Relaxed structures: P42/mnm MgF2(110) on I-4 BAsO4(100)

3 cells of MgF2(110) on 2 of BAsO4(100), with [1-10] along [001]; the film is strained by +4.9% and −2.0% in the plane and +0.4% along its normal. The learned potential PET-MAD placed the film on the substrate, for up to three pairs of terminations. DFT then relaxed up to 6 Å on each side of the interface, with the rest of the substrate held and the rest of the film rigid, and the same atoms of each slab alone.

The interface (18 As, 18 B, 72 F, 36 Mg and 72 O atoms), relaxed in r2SCAN+rVV10:
216
Lattice="0 6.8046 0 -8.8945 0 0 0 0 53.76" pbc="T T F"
O -5.938 4.058 6.907
O -1.49 4.058 6.907
O -7.971 5.933 7.599
O -3.524 5.933 7.599
As -6.614 4.945 8.046
As -2.167 4.945 8.046
B -8.757 6.535 8.542
B -4.31 6.535 8.542
O -5.6 6.198 8.791
O -1.153 6.198 8.791
O -8.195 0.785 9.251
O -3.748 0.785 9.251
O -7.348 4.258 9.446
O -2.9 4.258 9.446
O -5.695 2.603 9.727
O -1.248 2.603 9.727
B -6.681 3.441 10.43
B -2.234 3.441 10.43
As -4.477 1.728 10.478
As -0.03 1.728 10.478
O -7.686 2.638 11.161
O -3.239 2.638 11.161
O -5.947 4.206 11.454
O -1.5 4.206 11.454
O -5.18 0.8 11.696
O -0.732 0.8 11.696
O -7.902 6.006 11.962
O -3.455 6.006 11.962
B -4.447 0 12.688
B 0 0 12.688
As -6.671 5.103 12.688
As -2.224 5.103 12.688
O -5.439 6.006 13.422
O -0.992 6.006 13.422
O -8.161 0.798 13.68
O -3.714 0.798 13.68
O -7.404 4.2 13.92
O -2.957 4.2 13.92
O -5.679 2.604 14.178
O -1.232 2.604 14.178
As -4.447 1.701 14.912
As 0 1.701 14.912
B -6.671 3.402 14.912
B -2.224 3.402 14.912
O -7.663 2.604 15.646
O -3.216 2.604 15.646
O -5.937 4.2 15.904
O -1.49 4.2 15.904
O -5.181 0.798 16.144
O -0.734 0.798 16.144
O -7.902 6.006 16.402
O -3.455 6.006 16.402
B -4.447 0 17.136
B 0 0 17.136
As -6.671 5.103 17.136
As -2.224 5.103 17.136
O -5.439 6.006 17.869
O -0.992 6.006 17.869
O -8.161 0.798 18.128
O -3.714 0.798 18.128
O -7.404 4.2 18.367
O -2.957 4.2 18.367
O -5.679 2.604 18.625
O -1.232 2.604 18.625
As -4.447 1.701 19.359
As 0 1.701 19.359
B -6.671 3.402 19.359
B -2.224 3.402 19.359
O -7.663 2.604 20.093
O -3.216 2.604 20.093
O -5.937 4.2 20.351
O -1.49 4.2 20.351
O -5.181 0.798 20.591
O -0.734 0.798 20.591
O -7.902 6.006 20.849
O -3.455 6.006 20.849
As -6.681 5.098 21.571
As -2.226 5.099 21.569
B -4.455 6.8 21.571
B -0.007 6.798 21.595
O -5.446 5.995 22.302
O -1.01 6 22.306
O -8.175 0.737 22.645
O -3.722 0.81 22.552
O -7.45 4.165 22.745
O -2.922 4.144 22.768
O -1.234 2.476 23.121
O -5.694 2.622 23.093
As -4.422 1.755 23.754
B -6.724 3.444 23.799
B -2.185 3.37 23.79
As -8.875 1.646 23.893
O -7.666 2.622 24.547
O -3.223 2.633 24.527
O -1.45 4.185 24.725
O -6.049 4.347 24.695
O -5.05 0.777 25.003
O -0.63 0.83 25.225
O -3.061 6.283 25.262
B -4.35 6.565 25.62
O -7.571 6.415 25.729
As -2.139 5.016 26.036
As -6.551 5.11 26.131
B -8.854 0.027 26.252
O -5.018 5.782 26.5
O -0.76 5.721 26.708
O -2.914 4.109 27.13
O -6.972 4.101 27.331
F -8.759 0.837 27.496
F -3.087 0.677 27.884
F -6.111 0.839 27.974
Mg -4.595 0.77 29.112
F -1.547 2.843 29.124
F -4.607 2.861 29.136
Mg -3.123 4.174 29.145
Mg -7.49 0.831 29.243
Mg -1.691 0.79 29.164
Mg -6.121 4.155 29.217
F -4.634 5.483 29.208
Mg -0.134 4.221 29.315
F -1.611 5.526 29.257
F -7.621 5.594 29.331
F -7.634 2.836 29.384
F -0.182 0.794 30.392
F -6.023 0.798 30.533
F -3.133 0.819 30.481
F -6.086 4.178 31.192
F -3.107 4.155 31.156
F -0.167 4.193 31.236
Mg -0.156 0.783 32.445
Mg -6.072 0.784 32.48
Mg -3.123 0.791 32.46
F -7.573 2.119 32.461
F -4.595 2.135 32.502
F -1.63 2.124 32.462
Mg -7.56 4.184 32.49
Mg -4.595 4.185 32.461
Mg -1.649 4.188 32.488
F -4.589 6.238 32.486
F -7.571 6.252 32.458
F -1.638 6.252 32.453
F -6.083 4.188 33.768
F -3.118 4.188 33.768
F -0.154 4.188 33.768
F -6.083 0.785 34.451
F -3.118 0.785 34.451
F -0.154 0.785 34.451
Mg -7.566 0.785 35.738
Mg -4.601 0.785 35.738
Mg -1.636 0.785 35.738
F -7.566 2.846 35.737
F -4.601 2.846 35.737
F -1.636 2.846 35.737
Mg -6.083 4.188 35.737
Mg -3.119 4.188 35.737
Mg -0.154 4.188 35.737
F -7.566 5.529 35.737
F -4.601 5.529 35.737
F -1.636 5.529 35.737
F -6.083 0.785 37.024
F -3.118 0.785 37.024
F -0.154 0.785 37.024
F -6.083 4.188 37.707
F -3.118 4.188 37.707
F -0.154 4.188 37.707
Mg -6.083 0.785 38.993
Mg -3.119 0.785 38.993
Mg -0.154 0.785 38.993
F -7.566 2.127 38.993
F -4.601 2.127 38.993
F -1.636 2.127 38.993
Mg -7.566 4.188 38.994
Mg -4.601 4.188 38.994
Mg -1.636 4.188 38.994
F -7.566 6.249 38.994
F -4.601 6.249 38.994
F -1.636 6.249 38.994
F -6.083 4.188 40.28
F -3.118 4.188 40.28
F -0.154 4.188 40.28
F -6.083 0.785 40.963
F -3.118 0.785 40.963
F -0.154 0.785 40.963
Mg -7.566 0.788 42.226
Mg -4.601 0.788 42.226
Mg -1.636 0.788 42.226
F -7.565 2.839 42.265
F -4.6 2.839 42.265
F -1.636 2.839 42.265
Mg -6.083 4.189 42.299
Mg -3.119 4.189 42.299
Mg -0.154 4.189 42.299
F -7.566 5.539 42.266
F -4.601 5.539 42.266
F -1.636 5.539 42.266
F -6.083 0.789 43.528
F -3.119 0.789 43.528
F -0.154 0.789 43.528
F -6.084 4.187 44.278
F -3.119 4.187 44.278
F -0.155 4.187 44.278
Mg -6.083 0.787 45.446
Mg -3.118 0.787 45.446
Mg -0.153 0.787 45.446
F -7.565 2.055 45.65
F -4.6 2.055 45.65
F -1.635 2.055 45.65
Mg -7.567 4.188 45.677
Mg -4.602 4.188 45.677
Mg -1.637 4.188 45.677
F -7.565 6.321 45.651
F -4.6 6.321 45.651
F -1.636 6.321 45.651
F -6.085 4.195 46.844
F -3.12 4.195 46.844
F -0.156 4.195 46.844

The strained slab of P42/mnm MgF2(110) alone (72 F and 36 Mg atoms), relaxed in r2SCAN+rVV10:
108
Lattice="0 6.8046 0 -8.8945 0 0 0 0 32" pbc="T T F"
F -6.059 0.8 6.529
F -3.094 0.8 6.529
F -0.129 0.8 6.529
Mg -7.541 0.799 7.68
Mg -4.576 0.799 7.68
Mg -1.611 0.799 7.68
F -7.541 2.932 7.725
F -4.576 2.932 7.725
F -1.611 2.932 7.725
F -7.54 5.471 7.724
F -4.576 5.471 7.724
F -1.611 5.471 7.724
Mg -6.058 4.201 7.915
Mg -3.093 4.201 7.915
Mg -0.129 4.201 7.915
F -6.059 0.798 9.092
F -3.094 0.798 9.092
F -0.129 0.798 9.092
F -6.058 4.201 9.838
F -3.093 4.201 9.838
F -0.129 4.201 9.838
Mg -6.058 0.798 11.066
Mg -3.093 0.798 11.066
Mg -0.129 0.798 11.066
F -7.541 2.149 11.101
F -4.576 2.149 11.101
F -1.611 2.149 11.101
Mg -7.54 4.2 11.137
Mg -4.576 4.2 11.137
Mg -1.611 4.2 11.137
F -7.541 6.251 11.102
F -4.576 6.251 11.102
F -1.611 6.251 11.102
F -6.058 4.2 12.401
F -3.093 4.2 12.401
F -0.128 4.2 12.401
F -6.058 0.798 13.084
F -3.093 0.798 13.084
F -0.128 0.798 13.084
Mg -7.54 0.797 14.371
Mg -4.576 0.797 14.371
Mg -1.611 0.797 14.371
F -7.54 2.858 14.37
F -4.575 2.858 14.37
F -1.611 2.858 14.37
Mg -6.058 4.2 14.37
Mg -3.093 4.2 14.37
Mg -0.128 4.2 14.37
F -7.54 5.541 14.37
F -4.576 5.541 14.37
F -1.611 5.541 14.37
F -6.058 0.797 15.657
F -3.093 0.797 15.657
F -0.128 0.797 15.657
F -6.058 4.2 16.34
F -3.093 4.2 16.34
F -0.128 4.2 16.34
Mg -6.058 0.798 17.627
Mg -3.093 0.798 17.627
Mg -0.128 0.798 17.627
F -7.54 2.139 17.626
F -4.576 2.139 17.626
F -1.611 2.139 17.626
Mg -7.54 4.2 17.627
Mg -4.576 4.2 17.627
Mg -1.611 4.2 17.627
F -7.54 6.261 17.627
F -4.575 6.261 17.627
F -1.611 6.261 17.627
F -6.058 4.2 18.913
F -3.093 4.2 18.913
F -0.128 4.2 18.913
F -6.058 0.798 19.596
F -3.093 0.798 19.596
F -0.128 0.798 19.596
Mg -7.54 0.8 20.859
Mg -4.576 0.8 20.859
Mg -1.611 0.8 20.859
F -7.54 2.851 20.898
F -4.575 2.851 20.898
F -1.61 2.851 20.898
Mg -6.058 4.201 20.932
Mg -3.093 4.201 20.932
Mg -0.129 4.201 20.932
F -7.54 5.551 20.899
F -4.575 5.551 20.899
F -1.611 5.551 20.899
F -6.058 0.801 22.161
F -3.093 0.801 22.161
F -0.128 0.801 22.161
F -6.059 4.199 22.911
F -3.094 4.199 22.911
F -0.129 4.199 22.911
Mg -6.057 0.799 24.079
Mg -3.092 0.799 24.079
Mg -0.128 0.799 24.079
F -7.54 2.068 24.283
F -4.575 2.068 24.283
F -1.61 2.068 24.283
Mg -7.542 4.2 24.31
Mg -4.577 4.2 24.31
Mg -1.612 4.2 24.31
F -7.54 6.333 24.284
F -4.575 6.333 24.284
F -1.61 6.333 24.284
F -6.06 4.207 25.477
F -3.095 4.207 25.477
F -0.13 4.207 25.477
